Relaxed surfaces of ZrSc3P4 (Cmmm)

Miller indices refer to the conventional cell with roughly a = 7.5 Å, b = 10.6 Å, c = 3.7 Å. A slab's termination, or an adsorbate's site, needn't be the most stable one. Unless it was free, the lattice is the bulk crystal's, which may come from another functional.

A (201) slab (16 P, 12 Sc and 4 Zr atoms), relaxed in r2SCAN:
32
Lattice="7.5008 0 0 0.0039 7.5008 0 0 0 22.9598" pbc="T T F"
P 0.003 0.003 7.421
P 3.738 0.005 7.412
P 0.007 3.738 7.412
P 3.739 3.737 7.396
Sc 5.618 1.875 7.616
Sc 1.878 5.617 7.616
Sc 5.624 5.621 7.61
Zr 1.873 1.872 7.685
Sc 3.759 3.758 10.136
Sc 7.495 3.755 10.139
Sc 3.759 7.493 10.139
P 1.876 1.875 10.189
P 5.624 1.874 10.177
P 1.877 5.623 10.177
P 5.624 5.621 10.159
Zr 7.492 7.488 10.165
P 0.006 0.006 12.801
P 3.754 0.004 12.783
Sc 1.871 1.87 12.824
Sc 5.636 1.872 12.82
P 0.006 3.754 12.783
P 3.754 3.752 12.771
Sc 1.875 5.635 12.82
Zr 5.644 5.641 12.795
Sc 0.007 0.007 15.349
Sc 3.753 0.01 15.343
Sc 0.012 3.753 15.343
Zr 3.758 3.756 15.275
P 5.624 1.89 15.548
P 1.893 5.623 15.548
P 5.627 5.624 15.539
P 1.891 1.89 15.564

A (201) slab with O added as an adsorbate (1 O, 16 P, 12 Sc and 4 Zr atoms), relaxed in r2SCAN with the first 16 atoms held:
33
Lattice="7.5008 0 0 0.0039 7.5008 0 0 0 22.9598" pbc="T T F"
P 3.739 3.737 6.146
P 0.003 0.003 6.171
P 3.738 0.005 6.162
P 0.007 3.738 6.162
Zr 1.873 1.872 6.435
Sc 5.618 1.875 6.366
Sc 1.878 5.617 6.366
Sc 5.624 5.621 6.36
P 1.876 1.875 8.939
P 5.624 1.874 8.927
Sc 3.759 3.758 8.886
Sc 7.495 3.755 8.889
P 1.877 5.623 8.927
P 5.624 5.621 8.909
Sc 3.759 7.493 8.889
Zr 7.492 7.488 8.915
P 3.743 0.013 11.522
P 3.75 3.734 11.501
Sc 1.872 5.631 11.548
Zr 5.626 5.637 11.544
Sc 1.856 1.871 11.576
Sc 5.653 1.868 11.559
P 0.007 3.759 11.56
P 0.01 7.497 11.578
Zr 3.807 3.66 14
Sc 3.786 0.109 14.071
Sc 0.003 3.846 14.156
P 5.474 5.629 14.204
Sc 7.504 7.42 14.165
P 5.683 1.888 14.321
P 2.108 5.629 14.341
P 1.856 1.898 14.358
O 0.657 5.624 15.163

A (201) slab with O added as an adsorbate (1 O, 16 P, 12 Sc and 4 Zr atoms), relaxed in r2SCAN with the first 16 atoms held:
33
Lattice="7.5008 0 0 0.0039 7.5008 0 0 0 22.9598" pbc="T T F"
P 3.739 3.737 6.146
P 0.003 0.003 6.171
P 3.738 0.005 6.162
P 0.007 3.738 6.162
Zr 1.873 1.872 6.435
Sc 5.618 1.875 6.366
Sc 1.878 5.617 6.366
Sc 5.624 5.621 6.36
P 1.876 1.875 8.939
P 5.624 1.874 8.927
Sc 3.759 3.758 8.886
Sc 7.495 3.755 8.889
P 1.877 5.623 8.927
P 5.624 5.621 8.909
Sc 3.759 7.493 8.889
Zr 7.492 7.488 8.915
P 0.007 0.015 11.539
P 0.01 3.74 11.522
P 3.752 3.752 11.545
Sc 1.888 5.633 11.545
Sc 1.881 1.872 11.579
Sc 5.614 1.869 11.562
Zr 5.65 5.634 11.55
P 3.751 7.5 11.559
Sc 7.438 0.103 14.074
Sc 7.443 3.65 14.069
Zr 3.738 3.833 14.089
P 5.748 5.617 14.208
Sc 3.731 7.413 14.157
P 5.528 1.89 14.315
P 1.655 5.624 14.295
P 1.899 1.89 14.36
O 3.069 5.624 15.202

A (201) slab with O added as an adsorbate (1 O, 16 P, 12 Sc and 4 Zr atoms), relaxed in r2SCAN with the first 16 atoms held:
33
Lattice="7.5008 0 0 0.0039 7.5008 0 0 0 22.9598" pbc="T T F"
P 3.739 3.737 6.146
P 0.003 0.003 6.171
P 3.738 0.005 6.162
P 0.007 3.738 6.162
Zr 1.873 1.872 6.435
Sc 5.618 1.875 6.366
Sc 1.878 5.617 6.366
Sc 5.624 5.621 6.36
P 1.876 1.875 8.939
P 5.624 1.874 8.927
Sc 3.759 3.758 8.886
Sc 7.495 3.755 8.889
P 1.877 5.623 8.927
P 5.624 5.621 8.909
Sc 3.759 7.493 8.889
Zr 7.492 7.488 8.915
P 7.5 3.749 11.548
P 3.755 3.753 11.534
P 3.753 7.498 11.548
P 7.503 7.499 11.532
Sc 1.895 1.894 11.608
Sc 5.607 1.892 11.615
Sc 1.895 5.606 11.615
Zr 5.6 5.597 11.583
Sc 0.008 0.008 14.132
Sc 3.743 0.007 14.151
Sc 0.009 3.743 14.151
P 5.656 5.654 14.235
P 1.851 1.85 14.269
P 5.658 1.842 14.285
P 1.845 5.657 14.285
Zr 3.751 3.75 14.766
O 3.773 3.771 16.513

A (010) slab (8 P, 6 Sc and 2 Zr atoms), relaxed in r2SCAN with the first 8 atoms held:
16
Lattice="3.7495 0 0 0 7.5065 0 0 0 22.9539" pbc="T T F"
P 0 0 6.165
P 0 3.753 6.192
Sc 1.875 1.864 6.345
Sc 1.875 5.643 6.345
Sc 0 0 8.901
P 1.875 1.875 8.901
Zr 0 3.753 8.901
P 1.875 5.631 8.901
P 0 0 11.525
Sc 1.875 1.894 11.548
P 0 3.753 11.543
Sc 1.875 5.613 11.548
Zr 0 0 14.019
Sc 0 3.753 14.089
P 1.875 1.862 14.303
P 1.875 5.644 14.303

A (010) slab with O added as an adsorbate (1 O, 16 P, 12 Sc and 4 Zr atoms), relaxed in r2SCAN with the first 16 atoms held:
33
Lattice="7.499 0 0 0 7.5065 0 0 0 22.9539" pbc="T T F"
P 1.875 1.863 6.139
P 5.624 1.863 6.139
P 1.875 5.643 6.139
P 5.624 5.643 6.139
Zr 0 0 6.407
Zr 3.749 0 6.407
Sc 0 3.753 6.36
Sc 3.749 3.753 6.36
P 0 0 8.901
P 3.749 0 8.901
Sc 1.875 1.877 8.901
Sc 5.624 1.877 8.901
P 0 3.753 8.901
P 3.749 3.753 8.901
Sc 1.875 5.63 8.901
Sc 5.624 5.63 8.901
P 1.889 1.866 11.514
P 5.61 1.866 11.514
Zr 3.749 3.772 11.537
Sc 0 7.5 11.537
Zr 0 3.735 11.562
P 1.869 5.636 11.551
P 5.63 5.636 11.551
Sc 3.749 7.495 11.581
Sc 1.986 1.93 14.069
Sc 5.513 1.93 14.069
P 0 3.613 14.173
Sc 1.78 5.656 14.157
Sc 5.718 5.656 14.157
P 0 0.233 14.298
P 3.749 3.839 14.276
P 3.749 7.486 14.321
O 0 6.301 15.161

A (010) slab with O added as an adsorbate (1 O, 16 P, 12 Sc and 4 Zr atoms), relaxed in r2SCAN with the first 16 atoms held:
33
Lattice="7.499 0 0 0 7.5065 0 0 0 22.9539" pbc="T T F"
P 0 0 6.165
P 3.749 0 6.165
P 0 3.753 6.192
P 3.749 3.753 6.192
Sc 1.875 1.864 6.345
Sc 5.624 1.864 6.345
Sc 1.875 5.643 6.345
Sc 5.624 5.643 6.345
Sc 0 0 8.901
Sc 3.749 0 8.901
P 1.875 1.875 8.901
P 5.624 1.875 8.901
Zr 0 3.753 8.901
Zr 3.749 3.753 8.901
P 1.875 5.631 8.901
P 5.624 5.631 8.901
P 3.761 0.006 11.507
P 7.488 0.006 11.507
Sc 1.875 1.894 11.543
Sc 1.875 5.623 11.537
Sc 5.624 5.599 11.543
Sc 5.624 1.904 11.555
P 0.004 3.751 11.566
P 3.745 3.751 11.566
Zr 3.825 7.467 13.998
Zr 7.423 7.467 13.998
Sc 0.092 3.764 14.154
Sc 3.657 3.763 14.154
P 1.875 5.761 14.197
P 1.874 1.662 14.335
P 5.624 1.879 14.345
P 5.624 5.583 14.323
O 1.874 3.085 15.189

A (010) slab with O added as an adsorbate (1 O, 16 P, 12 Sc and 4 Zr atoms), relaxed in r2SCAN with the first 16 atoms held:
33
Lattice="7.499 0 0 0 7.5065 0 0 0 22.9539" pbc="T T F"
P 0 0 6.165
P 3.749 0 6.165
P 0 3.753 6.192
P 3.749 3.753 6.192
Sc 1.875 1.864 6.345
Sc 5.624 1.864 6.345
Sc 1.875 5.643 6.345
Sc 5.624 5.643 6.345
Sc 0 0 8.901
Sc 3.749 0 8.901
P 1.875 1.875 8.901
P 5.624 1.875 8.901
Zr 0 3.753 8.901
Zr 3.749 3.753 8.901
P 1.875 5.631 8.901
P 5.624 5.631 8.901
P 0.004 -0.001 11.549
Sc 1.866 1.889 11.542
Sc 5.619 1.89 11.54
P 3.747 3.76 11.529
Sc 5.643 5.611 11.543
P 3.748 7.493 11.505
P 0.007 3.751 11.566
Sc 1.867 5.617 11.557
Zr 3.814 7.429 13.993
Zr 0.008 0.084 14.084
Sc 3.806 3.84 14.062
P 5.522 1.865 14.2
Sc 0.017 3.657 14.158
P 2.097 1.874 14.303
P 5.715 5.65 14.318
P 1.875 5.654 14.349
O 0.697 1.859 15.22

A (010) slab with O added as an adsorbate (1 O, 16 P, 12 Sc and 4 Zr atoms), relaxed in r2SCAN with the first 16 atoms held:
33
Lattice="7.499 0 0 0 7.5065 0 0 0 22.9539" pbc="T T F"
P 0 0 6.165
P 3.749 0 6.165
P 0 3.753 6.192
P 3.749 3.753 6.192
Sc 1.875 1.864 6.345
Sc 5.624 1.864 6.345
Sc 1.875 5.643 6.345
Sc 5.624 5.643 6.345
Sc 0 0 8.901
Sc 3.749 0 8.901
P 1.875 1.875 8.901
P 5.624 1.875 8.901
Zr 0 3.753 8.901
Zr 3.749 3.753 8.901
P 1.875 5.631 8.901
P 5.624 5.631 8.901
P 0 0 11.527
P 3.749 0.001 11.54
P 3.749 3.754 11.517
Sc 1.845 1.86 11.576
Sc 5.654 1.86 11.576
P 0 3.754 11.555
Sc 1.846 5.648 11.576
Sc 5.653 5.648 11.576
Zr 3.749 0.002 14.066
Sc 0 3.756 14.145
Sc 3.749 3.756 14.104
P 1.914 1.898 14.275
P 5.585 1.898 14.275
P 1.914 5.614 14.275
P 5.585 5.614 14.275
Zr 0 0.002 14.745
O 0 0.002 16.493
